Relaxed structures from a DFT study of these cases:
- a regular Si-Si bond with added H near the interface of nitrided SiO2 on Si(001)
- a regular Si-Si bond near the interface of nitrided SiO2 on Si(001)

They can include metastable forms and reference structures, such as a clean host or a free molecule. Learned potentials proposed many of the starting structures, and made any amorphous part.

A periodic cell (H6N9O79Si169, net moment 1 μB), relaxed in HSE06:
263
Lattice="12.1738 0 0 0 12.1738 0 0.1774 0.0424 29.7856" pbc="T T T"
O 0.736 5.751 0.16
O 4.875 9.835 0.19
O 7.216 2.59 0.337
Si 10.703 11.73 0.347
Si 1.613 0.295 0.381
Si 8.763 3.046 0.577
Si 4.021 5.378 0.577
Si 10.768 7.882 0.621
Si 6.368 10.363 0.628
Si 5.781 1.913 0.682
O 1.287 3.399 0.666
Si 3.426 9.274 0.734
Si 8.497 6.99 0.753
Si 0.071 6.336 1.578
Si 9.793 1.26 1.751
Si 1.41 2.203 1.773
Si 10.942 9.882 1.823
Si 4.855 3.663 1.919
Si 8.613 4.96 1.908
Si 3.753 7.288 1.894
Si 7.349 8.641 1.918
Si 6.101 0.035 2.016
Si 2.42 10.933 1.97
Si 11.64 1.842 3.118
Si 10.56 5.441 3.105
Si 1.835 6.757 3.139
Si 8.026 0.616 3.227
Si 6.737 4.323 3.212
Si 3.081 2.97 3.266
Si 5.557 7.917 3.255
Si 9.164 9.289 3.255
Si 0.596 10.304 3.254
Si 4.236 11.642 3.308
Si 9.853 7.331 4.449
Si 0.035 0.025 4.538
Si 7.379 2.473 4.541
Si 11.056 3.649 4.535
Si 2.43 4.885 4.496
Si 6.147 6.106 4.611
Si 1.248 8.509 4.596
Si 4.894 9.761 4.575
Si 3.7 1.245 4.698
Si 8.574 11.029 4.669
Si 9.206 3.081 5.895
Si 0.663 4.278 5.92
Si 4.269 5.491 5.889
Si 8.027 6.725 5.873
Si 11.594 7.924 5.922
Si 3.083 9.136 5.931
Si 6.717 10.383 5.945
Si 1.835 0.624 5.957
Si 5.575 1.859 5.953
Si 10.427 11.615 5.964
Si 6.136 0.025 7.313
Si 9.803 1.27 7.289
Si 1.26 2.469 7.298
Si 4.914 3.688 7.274
Si 8.598 4.909 7.263
Si 12.213 6.105 7.272
Si 3.691 7.307 7.28
Si 7.374 8.538 7.253
Si 11.015 9.758 7.289
Si 2.471 10.962 7.284
Si 7.983 0.63 8.638
Si 3.096 3.067 8.644
Si 6.748 4.312 8.615
Si 10.405 5.515 8.644
Si 1.86 6.711 8.636
Si 5.54 7.924 8.615
Si 9.178 9.157 8.635
Si 4.293 11.583 8.643
Si 11.615 1.872 8.658
Si 0.668 10.351 8.65
Si 12.231 0.019 9.982
Si 3.676 1.231 9.995
Si 7.363 2.47 9.957
Si 11.024 3.706 10.003
Si 2.491 4.902 10.003
Si 6.142 6.122 10.003
Si 9.782 7.336 10.006
Si 1.267 8.528 10.012
Si 4.913 9.746 9.986
Si 8.577 10.976 10
Si 5.527 1.85 11.29
Si 9.184 3.101 11.316
Si 6.736 10.366 11.343
Si 10.421 11.575 11.337
Si 1.858 0.614 11.373
Si 0.68 4.281 11.371
Si 4.301 5.558 11.368
Si 7.962 6.716 11.374
Si 11.606 7.949 11.365
Si 3.093 9.128 11.37
Si 9.835 1.271 12.618
Si 4.938 3.687 12.62
Si 6.106 0.037 12.664
Si 1.276 2.444 12.739
Si 8.574 4.878 12.732
Si 12.237 6.121 12.698
Si 7.333 8.543 12.719
Si 11 9.771 12.742
Si 2.442 10.937 12.722
Si 3.71 7.363 12.809
Si 7.995 0.692 13.9
Si 3.18 3.05 14.003
Si 6.701 4.269 14.041
Si 4.276 11.559 14.032
Si 11.603 1.809 14.081
Si 10.446 5.457 14.05
Si 1.831 6.729 14.123
Si 9.157 9.147 14.06
Si 5.565 7.98 14.179
Si 0.642 10.322 14.15
Si 7.336 2.431 15.344
Si 2.525 4.838 15.349
Si 8.514 11.072 15.265
Si 3.754 1.224 15.373
Si 9.79 7.271 15.358
Si 11.044 3.653 15.457
Si 6.156 6.049 15.466
Si 4.959 9.877 15.538
Si 12.223 12.167 15.487
Si 1.189 8.507 15.584
Si 5.75 1.269 16.623
Si 8.974 3.58 16.55
Si 10.192 11.905 16.643
Si 1.856 0.903 16.721
Si 0.878 3.873 16.691
Si 4.172 5.821 16.707
Si 7.94 6.918 16.706
Si 6.626 11.206 16.673
H 9.805 1.175 16.808
Si 3.193 8.887 16.797
Si 11.385 8.048 16.869
H 10.815 9.422 16.902
O 3.712 7.356 17.012
O 7.262 8.45 17.003
O 1.347 2.387 17.232
H 5.565 1.81 17.995
O 0.739 4.871 17.964
O 2.305 12.143 17.995
O 8.942 3.448 18.186
O 4.234 5.163 18.202
N 9.988 11.215 18.236
N 7.213 10.793 18.324
N 3.031 9.489 18.438
O 0.435 10.414 18.407
Si 7.063 9.081 18.496
Si 1.968 10.784 18.819
Si 8.415 6.647 19.006
O 5.586 8.748 19.026
Si 8.511 11.664 19.049
O 8.291 1.118 19.158
Si 11.19 7.437 19.24
Si 11.218 10.514 19.229
O 8.132 8.238 19.4
Si 8.38 2.705 19.511
Si 0.851 5.207 19.537
O 7.176 5.768 19.538
Si 4.091 8.737 19.603
Si 3.822 5.586 19.719
N 9.959 6.18 19.665
O 0.432 6.771 19.715
O 3.736 7.188 19.928
O 6.892 3.219 19.953
O 2.355 4.979 20.071
N 10.968 8.974 20.071
O 11.894 4.324 20.285
O 1.993 11.039 20.411
O 11.345 11.665 20.384
Si 6.549 4.693 20.558
O 8.749 11.203 20.587
Si 10.376 4.775 20.695
O 4.954 4.911 20.662
N 9.402 3.28 20.8
O 4.048 9.604 20.977
Si 10.087 11.667 21.407
Si 2.925 10.566 21.643
Si 10.724 8.993 21.802
O 7.328 4.979 21.952
O 9.864 0.89 22.085
O 10.502 5.317 22.237
Si 9.325 2.382 22.313
O 9.425 8.165 22.273
O 3.485 11.922 22.312
O 10.447 10.479 22.411
O 12.03 8.478 22.609
O 2.156 9.704 22.759
O 7.864 2.207 23.033
O 5.844 0.504 23.084
O 10.388 2.996 23.346
Si 7.037 5.637 23.396
Si 10.988 4.476 23.537
O 5.44 5.53 23.473
Si 4.311 0.304 23.568
O 0.42 4.435 23.631
O 7.426 7.2 23.554
Si 0.94 9.118 23.625
Si 8.73 8.153 23.745
Si 6.987 1.217 23.987
O 2.893 5.251 24.018
O 3.847 1.751 24.165
O 8.375 9.634 24.325
O 7.776 4.77 24.548
O 7.907 0.057 24.582
Si 4.37 5.428 24.645
O 1.409 7.929 24.61
O 0.369 10.295 24.561
Si 1.573 4.647 24.729
H 9.643 7.521 24.69
O 4.173 11.384 24.753
O 10.353 5.029 24.91
O 10.276 11.428 25.09
O 6.181 1.954 25.226
Si 8.722 10.982 25.169
Si 4.625 2.451 25.436
O 4.659 4.071 25.479
O 4.531 6.778 25.518
O 1.888 3.306 25.563
Si 8.962 4.635 25.648
Si 11.653 10.911 25.743
O 1.102 5.663 25.87
O 5.356 9.383 25.919
Si 0.885 7.231 25.972
Si 4.358 10.649 26.162
O 9.048 3.145 26.272
O 11.489 7.42 26.253
Si 5.258 7.856 26.485
O 0.328 12.048 26.505
O 2.979 10.002 26.728
O 8.362 10.769 26.728
O 6.73 7.359 26.843
N 3.778 2.051 26.906
O 8.698 5.649 26.853
O 11.258 9.861 26.897
Si 2.292 2.933 27.086
O 1.681 7.794 27.245
O 9.209 8.187 27.269
Si 10.805 8.393 27.337
O 4.839 11.751 27.265
O 10.799 1.508 27.496
Si 8.144 7.001 27.508
Si 9.392 2.274 27.602
O 1.157 2.01 27.726
Si 2.86 8.739 27.744
Si 12.237 0.847 27.772
H 7.271 1.348 27.807
O 4.277 7.943 27.772
N 8.235 1.053 27.87
Si 4.208 0.855 28.06
O 2.333 4.232 28.078
Si 8.447 11.555 28.14
O 11.328 8.099 28.822
O 9.529 3.315 28.854
O 9.869 11.34 28.91
O 2.949 0.436 28.991
O 5.345 1.486 29.023
O 7.956 6.776 29.081
O 7.309 10.86 29.055
H 5.1 5.626 29.201
O 2.569 9.188 29.253
N 0.212 0.119 29.358
Si 2.082 4.688 29.63

A periodic cell (H6N9O79Si169, charge -1), relaxed in HSE06:
263
Lattice="12.1738 0 0 0 12.1738 0 0.1774 0.0424 29.7856" pbc="T T T"
O 0.735 5.749 0.16
O 4.874 9.836 0.19
O 7.215 2.59 0.334
Si 1.614 0.294 0.384
Si 10.703 11.729 0.35
Si 8.763 3.045 0.58
Si 4.02 5.377 0.581
Si 10.769 7.883 0.622
Si 6.368 10.362 0.629
Si 5.781 1.913 0.683
O 1.285 3.396 0.665
Si 3.425 9.274 0.737
Si 8.498 6.991 0.755
Si 0.071 6.337 1.58
Si 9.793 1.259 1.753
Si 1.409 2.203 1.776
Si 10.941 9.882 1.825
Si 4.856 3.662 1.921
Si 8.613 4.96 1.909
Si 3.753 7.289 1.897
Si 7.349 8.641 1.919
Si 6.102 0.035 2.016
Si 2.42 10.933 1.972
Si 11.64 1.843 3.12
Si 10.561 5.442 3.106
Si 1.835 6.759 3.141
Si 8.025 0.617 3.228
Si 6.737 4.325 3.215
Si 3.08 2.972 3.268
Si 5.557 7.919 3.257
Si 9.162 9.29 3.256
Si 0.596 10.306 3.256
Si 4.236 11.644 3.309
Si 0.035 0.027 4.541
Si 7.38 2.475 4.542
Si 11.057 3.652 4.536
Si 2.43 4.888 4.499
Si 9.853 7.333 4.451
Si 6.147 6.108 4.614
Si 1.247 8.511 4.598
Si 4.894 9.764 4.577
Si 3.701 1.248 4.699
Si 8.573 11.032 4.671
Si 9.206 3.084 5.897
Si 0.663 4.281 5.923
Si 4.269 5.495 5.893
Si 8.026 6.728 5.876
Si 11.592 7.928 5.924
Si 3.083 9.139 5.933
Si 6.716 10.387 5.947
Si 1.835 0.628 5.959
Si 5.576 1.862 5.954
Si 10.425 11.619 5.965
Si 6.136 0.03 7.317
Si 9.802 1.274 7.292
Si 1.26 2.471 7.302
Si 4.916 3.691 7.276
Si 8.598 4.912 7.266
Si 12.211 6.109 7.273
Si 3.692 7.312 7.283
Si 7.373 8.543 7.256
Si 11.013 9.763 7.29
Si 2.471 10.966 7.285
Si 7.982 0.636 8.642
Si 3.098 3.069 8.645
Si 6.748 4.316 8.619
Si 10.405 5.519 8.646
Si 1.859 6.716 8.636
Si 5.54 7.931 8.62
Si 9.176 9.163 8.639
Si 0.665 10.359 8.65
Si 4.292 11.587 8.646
Si 11.613 1.876 8.663
Si 12.228 0.023 9.988
Si 3.673 1.232 9.999
Si 7.363 2.475 9.963
Si 11.022 3.71 10.007
Si 2.491 4.905 10
Si 6.142 6.129 10.006
Si 9.781 7.341 10.007
Si 1.265 8.537 10.007
Si 4.918 9.757 9.995
Si 8.576 10.982 10.006
Si 5.524 1.852 11.293
Si 9.182 3.108 11.324
Si 10.418 11.581 11.345
Si 1.852 0.623 11.381
Si 0.685 4.281 11.369
Si 4.298 5.563 11.366
Si 7.963 6.721 11.378
Si 11.608 7.954 11.361
Si 3.091 9.137 11.367
Si 6.74 10.381 11.357
Si 9.834 1.277 12.627
Si 4.934 3.692 12.614
Si 6.121 0.057 12.684
Si 8.571 4.887 12.739
Si 12.24 6.123 12.686
Si 7.336 8.551 12.723
Si 10.994 9.769 12.743
Si 2.444 10.943 12.724
Si 1.262 2.449 12.753
Si 3.708 7.373 12.803
Si 7.999 0.74 13.935
Si 3.176 3.056 14.002
Si 6.689 4.263 14.037
Si 10.464 5.45 14.04
Si 4.279 11.569 14.034
Si 11.583 1.841 14.103
Si 1.831 6.732 14.115
Si 9.161 9.139 14.075
Si 0.639 10.325 14.146
Si 5.56 7.985 14.172
Si 2.504 4.838 15.349
Si 8.527 11.082 15.25
Si 3.773 1.239 15.377
Si 7.43 2.509 15.4
Si 6.147 6.059 15.444
Si 9.778 7.243 15.355
Si 10.943 3.653 15.499
Si 4.967 9.88 15.531
Si 12.223 12.175 15.472
Si 1.183 8.507 15.579
Si 5.797 1.295 16.596
Si 8.852 4.007 16.622
Si 10.197 11.92 16.638
Si 1.857 0.913 16.705
Si 0.823 3.873 16.662
Si 4.168 5.823 16.686
Si 7.981 6.735 16.712
Si 6.641 11.207 16.654
H 9.814 1.18 16.816
Si 3.195 8.889 16.783
Si 11.373 8.032 16.86
H 10.807 9.407 16.909
O 3.698 7.355 17.007
O 7.274 8.355 16.986
O 1.328 2.392 17.205
H 5.567 1.779 17.984
O 0.724 4.864 17.952
O 2.297 12.151 17.986
O 8.951 3.482 18.212
O 4.25 5.167 18.186
N 9.996 11.212 18.228
N 7.229 10.768 18.293
Si 7.079 9.041 18.441
N 3.038 9.494 18.427
O 0.441 10.408 18.404
Si 1.973 10.788 18.804
Si 8.421 6.644 19.009
O 5.596 8.751 19.006
Si 8.51 11.655 19.028
O 8.292 1.111 19.152
Si 11.194 7.426 19.231
Si 11.219 10.508 19.217
O 8.139 8.236 19.399
Si 8.387 2.707 19.491
Si 0.853 5.202 19.519
O 7.184 5.778 19.58
Si 4.106 8.734 19.581
Si 3.831 5.585 19.699
N 9.967 6.177 19.678
O 0.44 6.766 19.708
O 3.746 7.187 19.918
O 6.896 3.206 19.962
O 2.361 4.977 20.048
N 10.975 8.967 20.065
O 11.905 4.321 20.29
O 2.002 11.043 20.4
O 11.347 11.654 20.382
Si 6.55 4.679 20.559
O 8.746 11.196 20.573
Si 10.38 4.764 20.686
O 4.952 4.902 20.655
N 9.408 3.267 20.805
O 4.052 9.595 20.966
Si 10.081 11.657 21.392
Si 2.93 10.556 21.626
Si 10.723 8.987 21.787
O 7.313 4.944 21.971
O 9.86 0.873 22.091
O 10.5 5.301 22.238
Si 9.329 2.37 22.305
O 9.429 8.154 22.27
O 3.489 11.909 22.311
O 10.438 10.47 22.402
O 12.024 8.476 22.611
O 2.155 9.701 22.748
O 7.871 2.197 23.043
O 5.845 0.497 23.086
O 10.388 2.978 23.352
Si 7.033 5.628 23.398
Si 10.982 4.46 23.533
O 5.434 5.543 23.481
Si 4.313 0.294 23.564
O 0.416 4.424 23.638
O 7.433 7.188 23.557
Si 0.94 9.118 23.615
Si 8.737 8.142 23.739
Si 6.99 1.209 23.987
O 2.889 5.248 24.022
O 3.846 1.741 24.165
O 8.379 9.621 24.33
O 7.898 0.044 24.592
O 7.761 4.766 24.564
Si 4.366 5.425 24.649
O 1.409 7.932 24.609
O 0.375 10.296 24.558
Si 1.568 4.644 24.731
H 9.65 7.513 24.688
O 4.176 11.378 24.756
O 10.347 5.017 24.908
O 10.275 11.423 25.09
O 6.18 1.945 25.227
Si 8.722 10.972 25.168
Si 4.625 2.443 25.432
O 4.656 4.063 25.476
O 4.522 6.767 25.536
O 1.888 3.304 25.566
Si 8.958 4.629 25.648
Si 11.655 10.908 25.738
O 1.103 5.662 25.871
O 5.356 9.376 25.924
Si 0.888 7.232 25.969
Si 4.361 10.645 26.163
O 9.043 3.14 26.278
O 11.492 7.416 26.256
Si 5.257 7.849 26.492
O 0.326 12.045 26.505
O 2.981 10.001 26.732
O 8.367 10.761 26.73
O 6.729 7.353 26.847
N 3.777 2.046 26.905
O 8.703 5.645 26.858
O 11.262 9.857 26.894
Si 2.293 2.93 27.088
O 1.683 7.792 27.244
O 9.211 8.183 27.269
Si 10.806 8.391 27.337
O 4.84 11.746 27.268
O 10.799 1.506 27.498
Si 8.147 6.996 27.508
Si 9.392 2.269 27.605
O 1.157 2.007 27.727
Si 2.86 8.738 27.748
Si 12.237 0.843 27.773
H 7.271 1.34 27.804
O 4.279 7.943 27.781
N 8.236 1.047 27.872
Si 4.208 0.852 28.061
O 2.335 4.227 28.081
Si 8.449 11.549 28.14
O 11.328 8.101 28.822
O 9.53 3.31 28.857
O 9.871 11.337 28.911
O 2.949 0.435 28.992
O 5.344 1.486 29.023
O 7.958 6.776 29.082
O 7.311 10.855 29.055
H 5.095 5.623 29.201
O 2.567 9.187 29.256
N 0.213 0.117 29.359
Si 2.082 4.686 29.633

A periodic cell (H6N9O79Si169, net moment 1 μB), relaxed in HSE06:
263
Lattice="12.1738 0 0 0 12.1738 0 0.1774 0.0424 29.7856" pbc="T T T"
O 0.736 5.755 0.16
O 4.876 9.837 0.191
O 7.213 2.595 0.338
Si 10.7 11.735 0.349
Si 1.612 0.298 0.382
Si 8.76 3.052 0.579
Si 4.021 5.38 0.577
Si 10.767 7.885 0.621
Si 6.367 10.366 0.63
Si 5.778 1.916 0.681
O 1.287 3.402 0.665
Si 3.427 9.276 0.736
Si 8.495 6.995 0.754
Si 0.071 6.34 1.578
Si 9.791 1.265 1.752
Si 1.409 2.207 1.772
Si 10.94 9.886 1.823
Si 4.854 3.665 1.92
Si 8.611 4.965 1.91
Si 3.754 7.29 1.895
Si 7.349 8.645 1.92
Si 6.1 0.039 2.017
Si 2.419 10.936 1.97
Si 11.64 1.845 3.118
Si 10.56 5.444 3.106
Si 1.835 6.761 3.139
Si 8.025 0.619 3.228
Si 6.735 4.326 3.213
Si 3.08 2.972 3.266
Si 5.556 7.92 3.256
Si 9.165 9.291 3.257
Si 0.595 10.308 3.254
Si 4.235 11.644 3.308
Si 0.034 0.029 4.538
Si 7.378 2.477 4.542
Si 11.057 3.653 4.535
Si 2.429 4.888 4.494
Si 9.856 7.333 4.451
Si 6.147 6.109 4.612
Si 1.248 8.513 4.595
Si 4.895 9.764 4.575
Si 3.699 1.247 4.697
Si 8.575 11.033 4.67
Si 9.207 3.083 5.894
Si 0.664 4.281 5.92
Si 4.267 5.494 5.887
Si 8.028 6.727 5.872
Si 11.598 7.926 5.924
Si 3.083 9.14 5.931
Si 6.718 10.385 5.945
Si 1.834 0.626 5.958
Si 5.573 1.861 5.951
Si 10.428 11.618 5.965
Si 6.137 0.028 7.312
Si 9.804 1.274 7.29
Si 1.261 2.472 7.298
Si 4.91 3.689 7.271
Si 8.6 4.911 7.261
Si 0.044 6.107 7.275
Si 3.689 7.309 7.277
Si 7.376 8.54 7.252
Si 11.018 9.761 7.289
Si 2.471 10.965 7.286
Si 7.983 0.632 8.637
Si 3.094 3.073 8.648
Si 6.747 4.309 8.607
Si 10.408 5.519 8.642
Si 1.866 6.712 8.643
Si 5.539 7.922 8.608
Si 9.181 9.159 8.634
Si 4.293 11.59 8.642
Si 11.616 1.877 8.658
Si 0.669 10.35 8.654
Si 0.061 0.023 9.978
Si 3.68 1.239 9.998
Si 7.362 2.472 9.955
Si 11.028 3.713 10.002
Si 2.496 4.906 10.016
Si 6.138 6.116 9.992
Si 9.786 7.339 10.005
Si 1.265 8.526 10.019
Si 4.911 9.746 9.974
Si 8.58 10.978 9.998
Si 5.533 1.853 11.299
Si 9.185 3.105 11.308
Si 6.734 10.357 11.328
Si 10.426 11.581 11.333
Si 1.862 0.619 11.371
Si 0.677 4.293 11.38
Si 4.318 5.547 11.381
Si 7.958 6.706 11.354
Si 11.603 7.949 11.379
Si 3.1 9.126 11.365
Si 9.846 1.283 12.609
Si 6.107 0.022 12.651
Si 1.285 2.453 12.733
Si 4.965 3.684 12.654
Si 8.579 4.883 12.721
Si 12.227 6.125 12.727
Si 7.32 8.523 12.692
Si 11.001 9.783 12.745
Si 2.445 10.935 12.712
Si 3.714 7.36 12.806
Si 7.993 0.705 13.872
Si 3.181 3.061 14.01
Si 9.123 9.166 14.024
Si 4.275 11.561 14.023
Si 11.602 1.861 14.07
Si 6.742 4.281 14.073
Si 10.409 5.492 14.074
Si 1.837 6.748 14.127
Si 0.643 10.359 14.148
Si 5.567 7.981 14.177
Si 8.455 11.077 15.233
Si 7.365 2.414 15.34
Si 3.742 1.223 15.367
Si 2.528 4.854 15.354
Si 9.789 7.335 15.371
Si 12.189 0.045 15.465
Si 11.047 3.697 15.466
Si 6.166 6.062 15.484
Si 4.951 9.88 15.533
Si 1.187 8.528 15.589
H 10.893 9.725 16.335
Si 10.373 11.14 16.523
Si 5.745 1.278 16.603
Si 1.839 0.896 16.708
Si 9.269 2.762 16.653
Si 0.891 3.879 16.7
Si 4.175 5.822 16.718
Si 7.938 6.98 16.718
Si 6.601 11.216 16.673
Si 3.194 8.886 16.798
H 9.8 1.396 16.942
Si 11.525 7.69 16.854
O 3.725 7.36 17.018
O 7.248 8.488 17.012
O 1.353 2.384 17.22
H 5.572 1.828 17.974
O 0.792 4.828 18.009
O 2.277 12.126 17.978
O 8.895 3.454 18.12
O 4.224 5.164 18.214
N 10.003 11.133 18.223
N 7.217 10.817 18.313
N 3.034 9.488 18.439
O 0.427 10.372 18.409
Si 7.064 9.11 18.514
Si 1.957 10.772 18.811
Si 8.421 6.664 19.009
O 5.591 8.776 19.048
Si 8.541 11.67 19.007
O 8.336 1.128 19.13
Si 11.207 7.431 19.251
Si 11.227 10.483 19.261
O 8.135 8.256 19.404
Si 8.387 2.723 19.483
O 7.188 5.778 19.541
Si 0.87 5.201 19.57
Si 4.091 8.745 19.611
Si 3.83 5.59 19.735
N 9.963 6.189 19.666
O 0.446 6.766 19.738
O 6.901 3.224 19.944
O 3.751 7.194 19.934
O 2.37 4.987 20.12
N 10.984 8.955 20.101
O 11.899 4.33 20.311
O 1.981 11.04 20.402
O 11.344 11.666 20.378
Si 6.563 4.697 20.557
O 8.758 11.216 20.555
Si 10.378 4.787 20.698
O 4.97 4.916 20.667
N 9.404 3.293 20.781
O 4.036 9.611 20.984
Si 10.081 11.672 21.396
Si 2.908 10.573 21.641
Si 10.713 8.988 21.824
O 7.336 4.982 21.954
O 9.861 0.9 22.068
O 10.49 5.329 22.242
Si 9.317 2.39 22.295
O 9.407 8.167 22.286
O 3.466 11.929 22.313
O 10.433 10.485 22.405
O 12.007 8.474 22.648
O 2.133 9.71 22.751
O 7.855 2.208 23.014
O 5.832 0.504 23.079
O 10.374 3.004 23.334
Si 7.03 5.636 23.398
Si 10.979 4.481 23.536
O 5.434 5.52 23.467
Si 4.3 0.306 23.566
O 0.411 4.436 23.632
O 7.408 7.202 23.562
Si 0.933 9.125 23.639
Si 8.712 8.154 23.758
Si 6.98 1.221 23.975
O 2.885 5.255 24.018
O 3.839 1.754 24.165
O 8.363 9.639 24.331
O 7.902 0.064 24.573
O 7.769 4.771 24.551
Si 4.365 5.429 24.641
O 1.418 7.942 24.624
O 0.368 10.308 24.569
Si 1.565 4.651 24.729
H 9.623 7.521 24.703
O 4.163 11.385 24.75
O 10.347 5.03 24.912
O 10.269 11.432 25.09
O 6.177 1.96 25.215
Si 8.713 10.99 25.169
Si 4.62 2.454 25.433
O 4.651 4.074 25.48
O 4.533 6.78 25.511
O 1.882 3.311 25.564
Si 8.956 4.638 25.65
Si 11.645 10.921 25.749
O 1.095 5.668 25.868
O 5.351 9.386 25.916
Si 0.884 7.237 25.978
Si 4.352 10.651 26.16
O 9.042 3.148 26.275
O 11.487 7.43 26.252
Si 5.255 7.858 26.481
O 0.32 12.058 26.508
O 2.974 10.002 26.728
O 8.354 10.78 26.728
O 6.728 7.364 26.842
N 3.775 2.054 26.905
O 8.694 5.654 26.855
O 11.251 9.869 26.901
Si 2.29 2.938 27.087
O 1.677 7.791 27.255
O 9.205 8.192 27.271
Si 10.801 8.4 27.339
O 4.833 11.753 27.262
O 10.797 1.519 27.502
Si 8.141 7.006 27.509
Si 9.388 2.281 27.607
O 1.156 2.017 27.73
Si 2.858 8.739 27.746
Si 12.234 0.856 27.777
H 7.268 1.356 27.811
O 4.275 7.942 27.768
N 8.232 1.06 27.875
Si 4.205 0.857 28.059
O 2.333 4.237 28.077
Si 8.444 11.562 28.143
O 11.325 8.103 28.822
O 9.524 3.324 28.857
O 9.867 11.347 28.91
O 2.946 0.439 28.991
O 5.343 1.488 29.021
O 7.952 6.782 29.083
O 7.309 10.864 29.058
H 5.101 5.626 29.201
O 2.571 9.19 29.255
N 0.21 0.124 29.361
Si 2.082 4.692 29.63
